Relaxed structures: Fm-3m CeO2(111) on R-3m MgAl2Se4(0001)

1 cell of CeO2(111) on 1 of MgAl2Se4(0001), with [1-10] along [1-210]; the film is strained by +1.1% and +1.1% in the plane and −0.9% along its normal. The learned potential PET-MAD placed the film on the substrate, for up to three pairs of terminations. DFT then relaxed up to 6 Å on each side of the interface, with the rest of the substrate held and the rest of the film rigid, and the same atoms of each slab alone.

The interface (4 Al, 6 Ce, 2 Mg, 12 O and 8 Se atoms), relaxed in r2SCAN+rVV10:
32
Lattice="3.8742 0 0 -1.9371 3.3551 0 0 0 56" pbc="T T F"
Se 1.94 1.104 7.075
Al 0.003 2.222 8.135
Se 0.001 2.236 10.418
Mg 1.937 1.118 11.853
Se 0 0 13.285
Al 0 0 15.57
Se 1.937 1.118 16.622
Se 0 0 19.94
Al 1.937 1.118 20.992
Se 1.937 1.118 23.277
Mg 0 0 24.709
Se 0 2.236 26.14
Al 0 2.233 28.425
Se 1.937 3.352 29.454
O 1.936 1.105 32.055
Ce 1.938 3.344 32.8
O 0 2.224 33.574
O 1.937 3.343 35.088
Ce 0 2.225 35.87
O 1.937 1.106 36.644
O 0 2.224 38.195
Ce 1.937 1.106 38.968
O 1.937 3.343 39.74
O 1.937 1.106 41.296
Ce 1.937 3.343 42.069
O 0 2.224 42.841
O 1.938 3.343 44.392
Ce -0.002 2.227 45.154
O 1.939 1.107 45.935
O 0.002 2.225 47.436
Ce 1.939 1.105 48.226
O 1.941 3.344 48.953

The strained slab of Fm-3m CeO2(111) alone (6 Ce and 12 O atoms), relaxed in r2SCAN+rVV10:
18
Lattice="3.8742 0 0 -1.9371 3.3551 0 0 0 30.24" pbc="T T F"
O 1.936 1.105 6.666
Ce 1.936 3.342 7.403
O -0.001 2.223 8.181
O 1.936 3.342 9.687
Ce -0.001 2.224 10.474
O 1.936 1.105 11.245
O -0.001 2.224 12.798
Ce 1.936 1.106 13.57
O 1.936 3.342 14.343
O 1.936 1.105 15.899
Ce 1.936 3.342 16.672
O -0.001 2.224 17.444
O 1.936 3.342 18.995
Ce -0.003 2.226 19.757
O 1.938 1.106 20.538
O 0 2.225 22.039
Ce 1.937 1.104 22.829
O 1.94 3.343 23.556
